Relaxed surfaces of P2O5 (Fdd2)

Miller indices refer to the conventional cell with roughly a = 8.1 Å, b = 16.2 Å, c = 5.2 Å. A slab's termination, or an adsorbate's site, needn't be the most stable one. Unless it was free, the lattice is the bulk crystal's, which may come from another functional.

A (010) slab (40 O and 16 P atoms), relaxed in r2SCAN+rVV10:
56
Lattice="5.1791 0 0 0 8.1427 0 0 0 29.9287" pbc="T T F"
O 4.938 0.658 6.6
O 3.006 3.663 6.595
P 4.771 0.851 8.015
P 3.256 3.571 8.009
O 3.805 2.081 8.46
O 4.054 4.911 8.554
O 0.901 1.316 8.822
O 4.406 7.612 8.795
O 2.019 3.571 9.013
P 3.651 6.293 9.338
O 2.22 6.506 9.438
P 1.148 2.541 9.815
O 5.158 3.164 10.403
O 4.477 6.091 10.701
O 2.129 1.874 10.864
O 2.706 4.627 11.842
O 0.183 0.563 11.93
P 3.922 5.388 12.024
P 1.403 1.3 12.179
O 0.014 4.658 12.607
O 2.629 0.539 12.777
O 3.859 6.606 13.043
O 1.308 2.589 13.086
P 0.141 3.469 13.658
P 2.732 7.425 13.753
O 4.086 2.805 14.028
O 1.478 6.775 14.071
O 0.938 4.158 14.854
O 3.528 8.052 14.973
O 1.502 1.264 15.807
O 4.072 5.436 15.765
P 0.147 4.784 16.077
P 2.736 0.597 16.172
O 3.906 1.474 16.743
O 1.278 5.6 16.786
O 0.046 3.526 17.051
O 2.611 7.549 17.221
P 4.003 2.763 17.652
P 1.342 6.817 17.806
O 2.783 3.498 17.905
O 0.126 7.577 17.991
O 4.733 2.187 18.964
O 1.9 6.114 19.127
O 2.586 0.896 19.428
P 3.755 1.519 20.014
O 4.827 5.697 20.396
P 1.079 5.91 20.493
O 4.629 0.489 20.815
O 3.51 2.744 21.009
O 1.837 4.591 21.032
O 1.483 7.292 21.277
O 1.234 1.98 21.37
P 0.685 0.49 21.82
P 2.2 3.211 21.814
O 0.435 0.398 23.234
O 2.366 3.405 23.229

A (010) slab (20 O and 8 P atoms), relaxed in r2SCAN+rVV10:
28
Lattice="4.8251 0 0 -2.0455 4.3701 0 0 0 29.5133" pbc="T T F"
O 1.953 2.256 6.821
P 1.497 1.471 7.939
O 0.57 0.363 8.142
O 2.861 0.989 8.859
O 0.929 2.711 9.167
P 0.955 4.105 9.71
O 4.298 0.005 10.535
O -0.153 4.207 10.835
P -1.491 3.691 11.448
O 3.19 2.271 11.693
O 0.489 0.257 12.735
O 1.04 3.667 13.606
P 2.27 4.357 13.937
O -0.593 1.445 14.518
O -1.616 3.63 14.995
P 3.293 2.171 15.576
O 2.063 1.482 15.907
O -0.534 2.442 16.779
O 4.212 0.086 17.82
P -0.468 1.506 18.065
O 0.87 2.022 18.679
O 3.275 2.19 18.978
P 1.977 1.92 19.803
O 1.952 0.526 20.346
O 1.838 3.174 20.654
O -0.453 2.548 21.372
P 0.475 3.657 21.575
O 2.975 0.071 22.692

A (111) slab (30 O and 12 P atoms), relaxed in r2SCAN+rVV10 with the first 16 atoms held:
42
Lattice="4.8251 0 0 -1.3898 8.4324 0 0 0 26.8292" pbc="T T F"
O -0.187 7.487 11.041
O 3.615 1.265 11.634
O -0.265 4.099 11.568
O 2.369 5.39 11.972
P -0.088 7.435 12.485
P 3.603 4.899 12.551
P 3.714 0.587 12.91
O -0.242 5.999 13.145
O 1.246 7.884 13.177
O -1.167 8.285 13.284
O 1.347 2.614 13.489
O 3.537 3.934 13.786
O 3.56 1.5 14.201
P 2.58 2.749 14.237
O 2.592 6.355 15.262
O 2.514 2.967 15.788
O 3.259 0.185 6.751
O 0.91 2.592 7.388
O -0.481 6.594 7.869
P 3.398 0.254 8.18
P 0.998 1.842 8.617
P 0.732 6.22 8.569
O -0.071 0.673 8.84
O 2.335 1.1 8.996
O 1.84 7.246 8.963
O 3.447 3.854 9.229
O 0.842 5.115 9.638
O 0.811 2.674 9.966
P -0.18 3.895 10.04
O 1.621 0.007 15.751
O 0.354 4.313 16.112
P 2.682 6.31 16.71
P 1.532 3.773 16.769
P 0.278 7.906 17.1
O 4.249 1.379 17.308
O 2.531 4.869 17.361
O -0.82 6.77 17.411
O 1.589 7.123 17.521
O 1.405 2.855 17.998
O 1.527 0.422 18.326
P 0.394 1.613 18.404
O -0.019 1.807 19.796

A (110) slab (30 O and 12 P atoms), relaxed in r2SCAN+rVV10 with the first 14 atoms held:
42
Lattice="5.1791 0 0 0 9.1053 0 0 0 24.1255" pbc="T T F"
O 2.644 2.535 10.462
O 2.477 5.517 10.582
P 3.885 1.945 10.918
O 1.349 8.684 11.259
O 3.772 0.486 11.537
P 2.59 8.673 12.006
O 4.655 2.732 12.063
P 2.59 5.897 12.12
O 3.36 7.285 12.063
O 3.772 4.978 12.588
O 1.349 5.886 12.866
P 3.885 3.52 13.207
O 2.477 9.053 13.544
O 2.644 2.929 13.664
O 0.51 4.371 6.378
O 5.175 7.219 6.938
O 3.992 1.928 7.632
P 1.077 4.103 7.666
O 0.747 0.247 8.147
O 1.26 2.614 8.108
O 2.468 4.907 8.113
P 0.025 7.865 8.234
P 0.029 1.602 8.343
O 0.424 4.825 9.062
O 1.446 7.175 9.051
P 1.72 5.724 9.246
O 4.17 7.894 9.278
O 5.08 1.757 9.941
O 5.08 3.707 14.185
O 4.17 6.676 14.848
P 1.72 8.845 14.88
O 0.424 0.639 15.063
O 1.446 7.394 15.074
P 0.029 3.863 15.782
P 0.025 6.705 15.891
O 2.468 0.557 16.013
O 1.26 2.851 16.017
O 0.747 5.217 15.978
P 1.077 1.361 16.46
O 3.992 3.536 16.493
O 5.175 7.35 17.188
O 0.51 1.094 17.747

A (101) slab (50 O and 20 P atoms), relaxed in r2SCAN+rVV10 with the first 28 atoms held:
70
Lattice="4.8251 0 0 0 16.2887 0 0 0 25.9519" pbc="T T F"
O 2.636 1.828 10.965
O 0.223 2.244 10.965
P 2.58 5.288 11.134
P 0.168 15.073 11.134
O 2.592 9.036 11.19
O 0.18 11.325 11.19
O 1.148 0 11.423
O 3.56 4.072 11.423
O 2.514 5.901 12.577
O 0.324 7.252 12.633
P 2.691 9.361 12.598
P 0.279 11 12.598
O 2.736 13.109 12.633
O 0.102 14.46 12.577
O 4.025 9.973 13.15
O 1.613 10.388 13.15
P 1.557 6.928 13.319
P 3.97 13.433 13.319
O 3.982 0.892 13.375
O 1.569 3.18 13.375
O 2.537 8.144 13.608
O 0.125 12.217 13.608
P 4.081 1.216 14.783
P 1.668 2.856 14.783
O 4.126 4.964 14.818
O 1.491 6.316 14.762
O 3.904 14.045 14.762
O 1.714 15.397 14.818
O 4.711 8.978 6.728
O 2.298 11.383 6.728
P 4.818 9.367 8.107
P 2.405 10.994 8.107
O 2.353 7.288 8.284
O 4.766 13.073 8.284
O 1.327 9.97 8.68
O 3.74 10.391 8.68
O 1.209 0.854 9.002
O 3.622 3.218 9.002
P 3.551 7.066 9.074
P 1.138 13.295 9.074
O 4.655 8.172 9.206
O 2.243 12.189 9.206
P 1.303 1.221 10.395
P 3.715 2.852 10.395
O 1.38 5.069 10.359
O 3.623 6.343 10.431
O 1.21 14.018 10.431
O 3.792 15.292 10.359
O 0.6 1.815 15.341
O 3.012 2.258 15.341
P 0.514 5.31 15.541
O 0.599 9.102 15.502
O 3.011 11.259 15.502
P 2.927 15.05 15.541
O 3.908 0.015 15.788
O 1.496 4.057 15.788
O 3.238 7.379 16.729
O 0.825 12.982 16.729
P 0.663 9.352 16.933
P 3.075 11.008 16.933
O 0.464 5.866 16.967
O 2.876 14.495 16.967
O 1.982 9.996 17.506
O 4.395 10.365 17.506
P 4.257 6.943 17.713
P 1.845 13.418 17.713
O 0.522 8.136 17.913
O 2.934 12.224 17.913
O 3.897 6.367 19.013
O 1.484 13.994 19.013
